Relaxed structures: P63/mmc La(0001) on Fm-3m NiSi2(110)

10 cells of La(0001) on 6 of NiSi2(110), with [1-100] along [1-1-2]; the film is strained by +1.3% and −0.7% in the plane and −0.3% along its normal. The learned potential PET-MAD placed the film on the substrate, for up to three pairs of terminations. DFT then relaxed up to 6 Å on each side of the interface, with the rest of the substrate held and the rest of the film rigid, and the same atoms of each slab alone.

The strained slab of P63/mmc La(0001) alone (La40), relaxed in r2SCAN+rVV10:
40
Lattice="3.8004 5.3745 0 -15.2015 10.7491 0 0 0 22.4" pbc="T T F"
La 0.447 2.815 6.929
La -2.596 4.971 6.908
La 0.825 6.611 6.904
La -5.651 7.082 6.903
La -2.226 8.718 6.942
La -8.713 9.275 6.913
La -5.246 10.92 6.94
La -11.721 11.461 6.921
La -8.282 13.021 6.907
La -11.374 15.195 6.926
La -0.774 1.055 9.72
La -3.81 3.203 9.729
La -0.386 4.82 9.695
La -6.847 5.343 9.722
La -3.426 6.962 9.719
La -9.901 7.495 9.747
La -6.482 9.095 9.688
La -12.94 9.649 9.694
La -9.511 11.255 9.711
La -12.557 13.404 9.74
La -1.722 3.21 12.768
La 1.699 4.822 12.768
La -4.762 5.36 12.768
La -1.342 6.972 12.768
La -7.802 7.51 12.768
La -4.382 9.122 12.768
La -10.843 9.659 12.768
La -7.422 11.272 12.768
La -13.883 11.809 12.768
La -10.463 13.422 12.768
La -0.843 1.263 15.527
La -3.883 3.413 15.527
La -0.463 5.025 15.527
La -6.923 5.563 15.527
La -3.503 7.175 15.527
La -9.963 7.713 15.527
La -6.543 9.325 15.527
La -13.004 9.862 15.527
La -9.583 11.475 15.527
La -12.624 13.625 15.527
